Relaxed structures from a DFT study of Sb on In's site at the I1 stacking fault on (0001) in InN (P63mc)

They can include metastable forms and reference structures, such as a clean host or a free molecule. Learned potentials proposed many of the starting structures, and made any amorphous part.

A guest at one site (In107N108Sb), relaxed in r2SCAN:
216
Lattice="10.6427 -6.1446 0 0 12.2892 0 -1.7738 1.0241 25.7689" pbc="T T T"
N 5.321 -3.073 2.167
N 8.868 -3.073 2.167
N 3.547 -0.002 2.168
N 7.095 -0.001 2.169
N 1.774 3.071 2.173
N 5.322 3.072 2.168
N 8.869 3.071 2.167
N -0.001 6.144 2.167
N 3.548 6.144 2.168
N 7.095 6.143 2.168
N 1.774 9.216 2.168
N 0 12.287 2.168
In 7.095 -4.097 2.848
In 5.321 -1.026 2.848
In 8.869 -1.025 2.849
In -0.003 2.046 2.847
In 3.55 2.046 2.847
In 7.096 2.047 2.848
In 1.773 5.122 2.847
In 5.321 5.119 2.849
In 8.869 5.119 2.848
In -0.001 8.192 2.848
In 3.548 8.192 2.848
In 1.774 11.264 2.849
N 5.319 -1.027 5.027
N 8.868 -1.027 5.03
N -0.005 2.043 5.029
N 3.549 2.044 5.029
N 7.093 2.047 5.027
N 1.772 5.121 5.029
N 5.32 5.117 5.03
N 8.869 5.117 5.027
N -0.002 8.189 5.027
N 3.547 8.189 5.027
N 7.094 8.191 5.027
N 1.772 11.263 5.03
In 8.865 -3.074 5.702
In 3.547 -0.005 5.702
In 7.093 -0.002 5.699
In 1.773 3.07 5.677
In 5.323 3.071 5.702
In 8.868 3.07 5.702
In -0.003 6.144 5.702
In 3.548 6.144 5.702
In 7.095 6.143 5.699
In 1.773 9.213 5.699
In 5.32 9.214 5.702
In -0.002 12.284 5.702
N 8.874 -3.078 7.894
N 0 0.002 7.894
N 3.546 0.002 7.894
N 7.095 -0.004 7.878
N 1.773 3.069 7.871
N 5.315 3.067 7.894
N 8.868 3.069 7.883
N 0.004 6.137 7.894
N 3.543 6.137 7.894
N 7.094 6.141 7.878
N 1.773 9.214 7.878
N 5.321 9.213 7.883
In 0.005 2.048 8.519
In 3.541 2.048 8.519
In 1.773 5.11 8.519
In 5.324 -1.028 8.557
In 8.862 -1.025 8.558
In 7.097 2.042 8.557
In 5.326 5.12 8.558
In 8.864 5.116 8.557
In 0.001 8.193 8.557
In 3.545 8.193 8.557
In 7.092 8.186 8.557
In 1.773 11.255 8.558
N 7.111 -4.099 10.733
N 5.307 -1.014 10.733
N 8.864 -1.028 10.732
N 7.074 2.046 10.733
N 5.321 5.117 10.732
N 8.878 5.13 10.733
N 0.004 8.17 10.733
N 3.538 8.17 10.733
N 1.771 11.257 10.732
N 0.109 2.108 10.775
N 3.433 2.108 10.775
N 1.772 4.985 10.775
In 8.844 -3.052 11.447
In 3.535 -0.037 11.447
In 7.085 0 11.439
Sb 1.771 3.067 11.433
In 5.342 3.093 11.447
In 8.867 3.067 11.428
In -0.036 6.146 11.447
In 3.579 6.147 11.447
In 7.101 6.144 11.439
In 1.772 9.203 11.439
In 5.319 9.212 11.428
In 0.008 12.252 11.447
N 1.773 3.068 13.465
N 8.871 -3.083 13.602
N -0.005 0.002 13.602
N 3.551 0.002 13.602
N 7.099 -0.007 13.604
N 5.318 3.062 13.602
N 8.868 3.069 13.596
N 0.007 6.141 13.602
N 3.54 6.141 13.602
N 7.09 6.138 13.604
N 1.773 9.219 13.604
N 5.321 9.213 13.596
In 7.088 -2.052 14.319
In 1.773 0.983 14.314
In 5.331 1.015 14.322
In 8.866 1.026 14.319
In -0.033 4.111 14.314
In 3.58 4.111 14.314
In 7.101 4.093 14.319
In 1.773 7.176 14.322
In 5.324 7.171 14.319
In 8.859 7.159 14.322
In -0.004 10.232 14.319
In 3.551 10.232 14.319
N 7.099 -2.052 16.475
N 3.549 -2.047 16.475
N 1.775 1.035 16.456
N 5.323 1.022 16.476
N 8.873 1.021 16.475
N 0.012 4.088 16.456
N 3.538 4.088 16.456
N 7.094 4.093 16.475
N 1.775 7.168 16.476
N 5.32 7.165 16.475
N 8.869 7.166 16.476
N 0.001 10.242 16.475
In 8.871 -3.076 17.181
In -0.001 0 17.181
In 3.55 0 17.181
In 7.098 -0.003 17.184
In 1.775 3.07 17.195
In 5.321 3.068 17.181
In 8.87 3.07 17.184
In 0.003 6.143 17.181
In 3.546 6.143 17.181
In 7.094 6.141 17.184
In 1.775 9.217 17.184
In 5.322 9.215 17.184
N 8.872 -3.073 19.339
N 0.002 0 19.339
N 3.544 0 19.339
N 7.095 -0.002 19.344
N 1.773 3.071 19.346
N 5.318 3.072 19.339
N 8.869 3.07 19.344
N 0 6.14 19.339
N 3.547 6.14 19.339
N 7.095 6.143 19.343
N 1.773 9.215 19.343
N 5.321 9.215 19.344
In 8.87 -5.121 20.044
In 7.096 -2.05 20.044
In 3.547 -2.049 20.044
In 5.32 1.023 20.043
In 8.87 1.022 20.044
In 7.094 4.095 20.044
In 1.774 7.166 20.044
In 5.321 7.167 20.044
In 0 10.24 20.044
In 1.774 1.022 20.05
In -0.001 4.095 20.05
In 3.548 4.095 20.05
N 8.87 -5.12 22.208
N 3.548 -2.048 22.209
N 7.097 -2.049 22.209
N 1.774 1.024 22.213
N 5.322 1.024 22.208
N 8.87 1.023 22.209
N 0.001 4.096 22.213
N 3.548 4.096 22.213
N 7.095 4.096 22.209
N 1.774 7.168 22.208
N 5.321 7.168 22.208
N 0.001 10.241 22.208
In 5.322 -3.073 22.903
In 8.869 -3.073 22.907
In 0 -0.001 22.906
In 3.549 -0.001 22.906
In 7.096 -0.001 22.903
In 1.774 3.072 22.909
In 5.322 3.071 22.906
In 8.869 3.072 22.903
In 0.001 6.145 22.907
In 3.548 6.145 22.906
In 7.095 6.144 22.903
In 1.774 9.217 22.903
N 8.869 -3.073 25.076
N 3.547 -0.001 25.075
N 7.094 -0.001 25.073
N 1.773 3.072 25.078
N 5.321 3.071 25.075
N 8.868 3.071 25.073
N -0.001 6.143 25.076
N 3.547 6.144 25.075
N 7.094 6.144 25.073
N 1.773 9.216 25.073
N 5.321 9.216 25.073
N -0.001 12.288 25.075
In 7.094 -2.048 25.761
In 1.773 1.023 25.762
In 5.321 1.023 25.763
In 8.868 1.024 25.761
In -0.001 4.096 25.765
In 3.548 4.096 25.762
In 7.095 4.096 25.761
In 1.774 7.168 25.762
In 5.321 7.168 25.762
In 8.868 7.167 25.762
In 0 10.24 25.762
In 3.547 10.24 25.761

A guest at one site (In107N108Sb), relaxed in r2SCAN:
216
Lattice="10.6427 -6.1446 0 0 12.2892 0 -1.7738 1.0241 25.7689" pbc="T T T"
In 10.64 -6.143 -0.001
In 3.546 0.001 0.001
In 7.094 0.001 -0.002
In 1.771 3.073 -0.001
In 5.32 3.073 -0.001
In 1.772 9.217 -0.001
In 5.319 9.217 -0.002
N 5.32 -3.071 2.167
N 8.868 -3.072 2.166
N -0.001 0.001 2.168
N 3.546 0.001 2.169
N 7.094 0.001 2.167
N 1.772 3.073 2.168
N 5.32 3.073 2.168
N 8.868 3.073 2.165
N -0.001 6.145 2.165
N 3.546 6.145 2.165
N 7.094 6.146 2.165
N 1.773 9.218 2.168
In 7.094 -4.096 2.853
In 1.772 -1.023 2.856
In 5.32 -1.024 2.854
In 8.868 -1.023 2.853
In -0.002 2.049 2.855
In 3.546 2.049 2.856
In 7.094 2.049 2.854
In 1.772 5.122 2.853
In 5.32 5.122 2.853
In 8.867 5.121 2.853
In -0.002 8.193 2.853
In 3.546 8.193 2.854
N 5.318 -1.024 5.028
N 8.866 -1.023 5.028
N -0.003 2.048 5.031
N 3.545 2.048 5.031
N 7.094 2.048 5.028
N 1.771 5.12 5.027
N 5.319 5.122 5.028
N 8.867 5.121 5.027
N -0.003 8.192 5.028
N 3.546 8.192 5.028
N 7.092 8.193 5.028
N 1.771 11.265 5.031
In 5.319 -3.071 5.708
In 8.865 -3.071 5.706
In 3.546 0 5.708
In 7.092 0 5.708
In 1.771 3.074 5.708
In 5.321 3.074 5.706
In 8.867 3.073 5.708
In -0.002 6.144 5.708
In 3.545 6.144 5.708
In 7.094 6.145 5.708
In 1.771 9.215 5.706
In -0.003 12.289 5.708
N 5.318 -3.069 7.888
N 8.864 -3.07 7.884
N -0.002 0 7.891
N 3.546 0 7.891
N 7.09 0 7.887
N 1.772 3.073 7.891
N 5.322 3.074 7.884
N 8.869 3.075 7.888
N 0 6.142 7.887
N 3.544 6.142 7.888
N 7.096 6.145 7.887
N 1.772 9.214 7.884
In 5.319 -1.024 8.565
In 8.865 -1.022 8.56
In 7.095 2.049 8.56
In -0.007 2.051 8.551
In 3.55 2.051 8.551
In 1.772 5.121 8.565
In 5.321 5.122 8.56
In 8.866 5.121 8.565
In -0.003 8.191 8.56
In 3.546 8.191 8.56
In 7.091 8.194 8.56
In 1.772 11.26 8.551
N 7.087 -4.093 10.738
N 8.86 -1.022 10.738
N -0.009 2.051 10.743
N 3.55 2.051 10.743
N 7.097 2.052 10.738
N 5.324 5.123 10.738
N -0.002 8.186 10.738
N 3.543 8.186 10.738
N 1.77 11.259 10.743
N 5.307 -1.018 10.759
N 1.771 5.107 10.759
N 8.877 5.127 10.759
In 8.854 -3.065 11.415
In 0.007 0.006 11.383
In 3.535 0.006 11.383
In 7.092 0.007 11.42
In 1.771 3.061 11.383
In 5.331 3.079 11.415
In 8.872 3.069 11.42
In -0.009 6.141 11.42
In 3.55 6.141 11.42
In 7.092 6.151 11.42
In 1.771 9.203 11.415
In 5.312 9.214 11.42
N 5.305 -3.058 13.603
N 8.862 -3.069 13.597
N 7.075 0.007 13.603
N 0.109 0.064 13.65
N 3.436 0.065 13.65
N 1.773 2.945 13.65
N 5.325 3.076 13.597
N 8.882 3.087 13.603
N 0.003 6.126 13.603
N 3.542 6.126 13.603
N 7.113 6.151 13.603
N 1.772 9.212 13.597
In 8.845 -5.09 14.322
In 7.083 -2.041 14.308
Sb 1.773 1.025 14.308
In 8.868 1.025 14.302
In 5.343 1.055 14.322
In -0.038 4.102 14.322
In 3.584 4.102 14.322
In 7.105 4.104 14.308
In 1.773 7.157 14.308
In 5.32 7.17 14.302
In 0.013 10.207 14.322
In 3.532 10.207 14.322
N 1.774 1.026 16.339
N 8.872 -5.115 16.471
N 3.543 -2.046 16.471
N 7.095 -2.046 16.47
N 5.319 1.03 16.471
N 8.869 1.026 16.465
N -0.001 4.094 16.471
N 3.55 4.094 16.471
N 7.097 4.099 16.47
N 1.774 7.169 16.47
N 5.322 7.17 16.465
N 0.005 10.243 16.471
In 5.326 -3.076 17.179
In 8.861 -3.066 17.189
In 3.58 -0.017 17.179
In 7.102 0 17.179
In 1.774 3.111 17.179
In 5.33 3.079 17.189
In 8.864 3.069 17.179
In 7.088 6.144 17.179
In -0.002 6.153 17.179
In 3.549 6.153 17.179
In 1.774 9.209 17.189
In -0.032 12.272 17.179
N 5.318 -3.07 19.337
N 8.867 -3.071 19.342
N 0.009 0.007 19.32
N 3.535 0.007 19.32
N 7.091 0.002 19.337
N 1.772 3.061 19.32
N 5.321 3.074 19.342
N 8.87 3.075 19.337
N -0.001 6.143 19.337
N 3.546 6.143 19.337
N 7.096 6.146 19.337
N 1.772 9.217 19.342
In 8.868 -5.118 20.044
In 3.545 -2.048 20.044
In 7.091 -2.046 20.047
In 5.32 1.026 20.044
In 8.868 1.025 20.045
In -0.002 4.097 20.044
In 3.547 4.097 20.044
In 7.097 4.099 20.047
In 1.773 7.166 20.047
In 5.32 7.17 20.045
In 0 10.241 20.044
In 1.772 1.025 20.058
N 8.871 -5.121 22.202
N 3.547 -2.044 22.202
N 7.095 -2.047 22.206
N 1.773 1.025 22.209
N 5.318 1.024 22.202
N 8.868 1.025 22.205
N 0.002 4.096 22.202
N 3.544 4.096 22.202
N 7.094 4.098 22.206
N 1.773 7.17 22.206
N 5.321 7.17 22.205
N -0.001 10.246 22.202
In 5.32 -3.071 22.906
In 8.869 -3.072 22.906
In -0.002 0.001 22.913
In 3.548 0.001 22.913
In 7.094 0.001 22.906
In 1.773 3.075 22.913
In 5.32 3.073 22.905
In 8.869 3.074 22.906
In -0.001 6.145 22.906
In 3.547 6.145 22.906
In 7.095 6.146 22.906
In 1.773 9.219 22.905
N 5.319 -3.071 25.071
N 8.867 -3.072 25.07
N -0.002 0.001 25.075
N 3.545 0.001 25.074
N 7.093 0.001 25.071
N 1.772 3.073 25.075
N 5.319 3.073 25.07
N 8.868 3.073 25.071
N -0.002 6.144 25.071
N 3.546 6.144 25.071
N 7.094 6.146 25.071
N 1.772 9.218 25.07
In 7.093 -2.048 25.765
In 8.867 1.025 25.765
In 7.093 4.097 25.764
In 1.772 7.169 25.764
In 5.32 7.169 25.765

A guest at one site (In107N108Sb), relaxed in r2SCAN:
216
Lattice="10.6427 -6.1446 0 0 12.2892 0 -1.7738 1.0241 25.7689" pbc="T T T"
N 5.323 -3.069 2.164
N 8.87 -3.072 2.164
N 0.001 0.002 2.167
N 3.548 -0.002 2.167
N 7.095 0.002 2.167
N 1.771 3.076 2.167
N 5.325 3.076 2.167
N 8.869 3.073 2.164
N 0.002 6.147 2.164
N 3.548 6.146 2.167
N 7.094 6.147 2.164
N 1.773 9.22 2.164
In 7.095 -4.095 2.84
In 1.772 -1.024 2.839
In 5.323 -1.024 2.839
In 8.871 -1.023 2.836
In -0.002 2.049 2.839
In 3.548 2.05 2.814
In 7.098 2.049 2.839
In 1.773 5.125 2.839
In 5.322 5.125 2.839
In 8.867 5.121 2.836
In 0 8.194 2.84
In 3.548 8.196 2.836
N 7.094 -4.095 5.021
N 1.777 -1.019 5.032
N 5.316 -1.019 5.032
N 8.869 -1.023 5.015
N 3.547 2.049 5.01
N 0.005 2.051 5.032
N 7.089 2.051 5.031
N 1.774 5.116 5.032
N 5.319 5.116 5.031
N 8.867 5.121 5.015
N -0.001 8.194 5.021
N 3.547 8.195 5.015
In 8.866 -3.068 5.694
In 3.547 0.008 5.656
In 7.101 -0.002 5.693
In 1.779 3.07 5.656
In 5.315 3.07 5.656
In 8.871 3.076 5.694
In -0.004 6.146 5.694
In 7.098 6.146 5.694
In 3.547 6.153 5.693
In 1.774 9.215 5.694
In 5.319 9.215 5.694
In -0.007 12.287 5.693
N 5.315 -3.052 7.871
N 8.889 -3.074 7.871
N 7.101 -0.001 7.868
N 3.547 0.132 7.914
N 1.887 3.009 7.914
N 5.209 3.009 7.914
N 8.85 3.07 7.871
N 0.013 6.131 7.871
N 7.083 6.131 7.871
N 3.548 6.152 7.868
N 1.781 9.238 7.871
N -0.005 12.288 7.868
In 7.095 -4.095 8.563
In 5.358 -1.028 8.583
In 8.879 -1.028 8.575
In -0.023 2.021 8.583
Sb 3.548 2.05 8.57
In 7.118 2.022 8.583
In 8.859 5.117 8.575
In 1.787 5.156 8.583
In 5.308 5.156 8.583
In 0 8.194 8.563
In 3.548 8.206 8.575
In 1.738 11.261 8.583
N 3.546 2.049 10.6
N 7.093 -4.096 10.725
N 1.77 -1.018 10.732
N 5.322 -1.018 10.732
N 8.869 -1.024 10.735
N 0.001 2.045 10.732
N 7.09 2.045 10.732
N 1.777 5.12 10.732
N 5.315 5.12 10.732
N 8.866 5.12 10.735
N -0.002 8.194 10.725
N 3.546 8.195 10.735
In 8.861 -3.071 11.445
In 3.546 -0.038 11.443
In 1.739 3.093 11.443
In 5.354 3.093 11.443
In 8.874 3.074 11.445
In -0.005 6.151 11.445
In 7.098 6.151 11.445
In 1.77 9.212 11.445
In 5.323 9.212 11.445
In 7.102 -0.004 11.455
In 3.546 6.155 11.455
In -0.01 12.285 11.455
N 5.322 -3.066 13.607
N 8.873 -3.074 13.607
N -0.002 0.001 13.613
N 3.548 0.017 13.588
N 7.097 0.001 13.613
N 1.787 3.067 13.588
N 5.308 3.067 13.588
N 8.865 3.071 13.607
N 0.005 6.145 13.607
N 3.548 6.149 13.613
N 7.091 6.145 13.607
N 1.773 9.224 13.607
In 3.548 -2.043 14.316
In 7.099 -2.049 14.323
In 1.769 1.023 14.321
In 5.326 1.023 14.321
In 8.873 1.024 14.323
In 0.003 4.097 14.316
In 3.548 4.104 14.321
In 7.093 4.097 14.316
In 1.774 7.175 14.323
In 5.322 7.175 14.323
In 8.865 7.169 14.323
In -0.004 10.241 14.323
N 8.869 -5.119 16.482
N 3.549 -2.041 16.475
N 7.098 -2.046 16.482
N 1.776 1.027 16.478
N 5.322 1.027 16.478
N 8.871 1.026 16.482
N 0.005 4.097 16.475
N 3.549 4.098 16.478
N 7.092 4.097 16.475
N 1.776 7.173 16.482
N 5.322 7.173 16.482
N 0 10.243 16.482
In 5.322 -3.068 17.182
In 8.872 -3.07 17.182
In 0.001 0.002 17.183
In 3.549 0.004 17.185
In 7.097 0.002 17.182
In 1.776 3.074 17.185
In 5.321 3.074 17.185
In 8.868 3.074 17.182
In 0.003 6.146 17.182
In 3.549 6.147 17.183
In 7.095 6.146 17.182
In 1.775 9.221 17.182
N 5.321 -3.07 19.347
N 8.87 -3.07 19.347
N 0.001 0.002 19.347
N 3.547 0.002 19.348
N 7.095 0.002 19.347
N 1.774 3.074 19.348
N 5.321 3.074 19.348
N 8.868 3.074 19.347
N 0 6.145 19.347
N 3.548 6.146 19.347
N 7.095 6.146 19.346
N 1.774 9.219 19.346
In 8.869 -5.119 20.041
In 3.548 -2.046 20.043
In 7.096 -2.046 20.041
In 1.774 1.026 20.045
In 5.322 1.026 20.044
In 8.869 1.026 20.041
In 0.001 4.098 20.044
In 3.548 4.099 20.045
In 7.095 4.098 20.043
In 1.774 7.171 20.041
In 5.322 7.171 20.041
In 0 10.243 20.041
N 8.869 -5.118 22.211
N 3.548 -2.046 22.212
N 7.096 -2.046 22.211
N 1.775 1.027 22.214
N 5.322 1.026 22.213
N 8.87 1.026 22.211
N 0.001 4.098 22.214
N 3.548 4.098 22.214
N 7.096 4.099 22.212
N 1.775 7.171 22.211
N 5.322 7.171 22.211
N 0.001 10.243 22.211
In 5.322 -3.07 22.899
In 8.869 -3.071 22.899
In 0 0.002 22.899
In 3.548 0.002 22.9
In 7.096 0.002 22.9
In 1.774 3.074 22.903
In 5.322 3.074 22.9
In 8.87 3.074 22.899
In 0.001 6.147 22.899
In 3.548 6.148 22.899
In 7.096 6.147 22.9
In 1.774 9.219 22.9
N 5.321 -3.071 25.073
N 8.868 -3.071 25.074
N -0.001 0.001 25.074
N 3.548 0.001 25.074
N 7.095 0.002 25.075
N 1.773 3.074 25.08
N 5.321 3.073 25.074
N 8.869 3.074 25.073
N 0 6.147 25.074
N 3.547 6.147 25.074
N 7.095 6.146 25.075
N 1.773 9.218 25.075
In 3.548 -2.047 25.754
In 7.095 -2.047 25.754
In -1.774 1.026 25.755
In 1.773 1.023 25.753
In 5.321 1.026 25.755
In -0.003 4.1 25.753
In 3.55 4.1 25.753
In 7.096 4.098 25.754
In -1.774 7.171 25.754
In 1.774 7.17 25.755
In 5.321 7.171 25.754
In -0.001 10.243 25.754

A guest at one site (In107N108Sb), relaxed in r2SCAN:
216
Lattice="10.6427 -6.1446 0 0 12.2892 0 -1.7738 1.0241 25.7689" pbc="T T T"
In 5.323 -3.073 -0.001
In 8.871 -3.074 -0.001
In 0.002 -0.001 -0.002
In 3.549 -0.003 0.005
In 7.096 -0.001 -0.002
In 1.774 3.072 0.005
In 5.324 3.072 0.005
In 8.87 3.071 -0.001
In 0.002 6.143 -0.001
In 3.549 6.142 -0.002
In 7.096 6.143 -0.001
In 1.775 9.216 -0.001
N 5.324 -3.073 2.163
N 8.872 -3.074 2.163
N 0.003 -0.001 2.162
N 3.55 -0.001 2.167
N 7.097 -0.001 2.162
N 1.777 3.071 2.167
N 5.324 3.071 2.167
N 8.871 3.07 2.163
N 0.003 6.143 2.163
N 3.55 6.143 2.162
N 7.097 6.143 2.163
N 1.776 9.216 2.163
In 7.097 -4.098 2.858
In 1.775 -1.026 2.86
In 5.325 -1.026 2.86
In 8.871 -1.026 2.857
In 0.002 2.046 2.86
In 3.55 2.047 2.863
In 7.098 2.046 2.86
In 1.776 5.12 2.86
In 5.324 5.12 2.86
In 8.871 5.119 2.857
In 0.002 8.191 2.858
In 3.55 8.192 2.857
N 5.323 -1.026 5.028
N 8.87 -1.026 5.026
N 0.002 2.046 5.029
N 3.549 2.046 5.031
N 7.097 2.046 5.028
N 1.775 5.118 5.029
N 5.323 5.119 5.028
N 8.87 5.118 5.027
N 0.002 8.191 5.027
N 3.549 8.191 5.027
N 7.097 8.19 5.027
N 1.775 11.262 5.028
In 8.87 -3.074 5.715
In 3.549 -0.003 5.716
In 7.097 -0.002 5.717
In 1.775 3.07 5.718
In 5.324 3.071 5.716
In 8.871 3.07 5.715
In 0.001 6.143 5.714
In 3.55 6.143 5.715
In 7.097 6.143 5.716
In 1.776 9.214 5.716
In 5.323 9.214 5.715
In 0.001 12.286 5.715
N 5.324 -3.074 7.889
N 8.871 -3.074 7.888
N 3.55 -0.003 7.889
N 7.097 -0.002 7.891
N 1.776 3.07 7.893
N 5.324 3.071 7.889
N 8.871 3.07 7.889
N 0.002 6.143 7.888
N 3.55 6.143 7.889
N 7.098 6.143 7.89
N 1.776 9.215 7.89
N 0.002 12.287 7.889
In 7.097 -4.098 8.57
In 1.776 -1.026 8.57
In 5.323 -1.027 8.571
In 8.871 -1.026 8.57
In 0 2.045 8.568
In 3.552 2.045 8.568
In 7.097 2.047 8.57
In 1.776 5.121 8.568
In 5.323 5.119 8.57
In 8.871 5.118 8.571
In 0.002 8.191 8.57
In 3.55 8.191 8.571
N 7.097 -4.097 10.749
N 1.775 -1.025 10.749
N 5.321 -1.026 10.749
N 8.871 -1.027 10.749
N -0.002 2.044 10.748
N 3.551 2.044 10.748
N 7.095 2.047 10.749
N 1.775 5.121 10.748
N 5.321 5.118 10.748
N 8.871 5.118 10.749
N 0 8.189 10.749
N 3.549 8.189 10.749
In 8.868 -3.074 11.426
In 3.549 -0.004 11.426
In 7.096 -0.002 11.424
In 1.775 3.07 11.402
In 5.324 3.071 11.426
In 8.87 3.07 11.428
In 0 6.144 11.426
In 3.55 6.144 11.426
In 7.096 6.143 11.424
In 1.775 9.214 11.424
In 5.323 9.215 11.428
In 0.001 12.285 11.426
N 5.323 -3.073 13.615
N 8.877 -3.072 13.626
N 0.006 0.003 13.626
N 3.545 0.003 13.626
N 7.098 -0.001 13.609
N 1.776 3.071 13.604
N 5.318 3.073 13.625
N 8.871 3.071 13.615
N 0.003 6.137 13.626
N 3.549 6.138 13.625
N 7.097 6.143 13.609
N 1.776 9.216 13.609
In 7.095 -2.046 14.294
In 1.776 1.03 14.258
In 5.33 1.02 14.293
In 8.868 1.023 14.294
In 0.008 4.092 14.258
In 3.545 4.092 14.258
In 7.1 4.098 14.294
In 1.776 7.174 14.294
In 5.327 7.168 14.294
In 8.865 7.164 14.294
In 0.004 10.237 14.294
In 3.548 10.237 14.294
N 7.118 -2.052 16.471
N 3.544 -2.029 16.471
N 5.329 1.022 16.468
N 8.885 1.009 16.471
N 1.777 1.154 16.514
N 0.116 4.031 16.514
N 3.439 4.032 16.514
N 7.079 4.093 16.471
N 1.777 7.174 16.468
N 5.312 7.154 16.471
N 8.868 7.166 16.468
N 0.01 10.26 16.471
In 5.324 -3.072 17.162
In 8.849 -3.101 17.182
In 3.586 -0.006 17.182
In 7.107 -0.006 17.173
In 5.347 3.044 17.182
Sb 1.777 3.072 17.17
In 8.872 3.072 17.162
In 7.089 6.139 17.173
In 0.016 6.178 17.182
In 3.538 6.178 17.182
In 1.777 9.228 17.173
In -0.033 12.283 17.182
N 1.775 3.072 19.199
N 5.322 -3.073 19.325
N 8.873 -3.077 19.332
N 0 0.004 19.332
N 3.55 0.004 19.332
N 7.097 -0.001 19.334
N 5.319 3.068 19.332
N 8.87 3.071 19.325
N 0.006 6.142 19.332
N 3.544 6.142 19.332
N 7.095 6.143 19.334
N 1.775 9.217 19.334
In 7.09 -2.048 20.041
In 1.775 0.986 20.04
In 8.866 1.029 20.041
In -0.031 4.114 20.04
In 3.581 4.114 20.041
In 7.103 4.097 20.041
In 5.327 7.173 20.041
In -0.001 10.234 20.041
In 3.551 10.234 20.041
In 5.33 1.019 20.05
In 1.775 7.176 20.05
In 8.863 7.164 20.05
N 8.871 -5.121 22.203
N 3.55 -2.046 22.198
N 7.1 -2.05 22.198
N 1.776 1.036 22.181
N 5.324 1.024 22.203
N 8.874 1.022 22.198
N 0.013 4.09 22.181
N 3.539 4.09 22.182
N 7.095 4.095 22.198
N 1.776 7.169 22.203
N 5.321 7.167 22.198
N 0.002 10.244 22.198
In 5.324 -3.073 22.907
In 8.871 -3.074 22.906
In 0.001 0 22.906
In 3.551 0 22.906
In 7.1 -0.002 22.908
In 1.776 3.072 22.92
In 5.323 3.071 22.906
In 8.871 3.072 22.907
In 0.003 6.145 22.906
In 3.549 6.145 22.906
In 7.095 6.143 22.908
In 1.776 9.219 22.908
N 5.323 -3.074 25.067
N 8.873 -3.072 25.064
N 0.004 0 25.064
N 3.546 0 25.064
N 7.096 -0.001 25.067
N 1.775 3.071 25.071
N 5.32 3.072 25.064
N 8.87 3.071 25.067
N 0.001 6.14 25.064
N 3.549 6.14 25.064
N 7.097 6.143 25.067
N 1.775 9.215 25.067
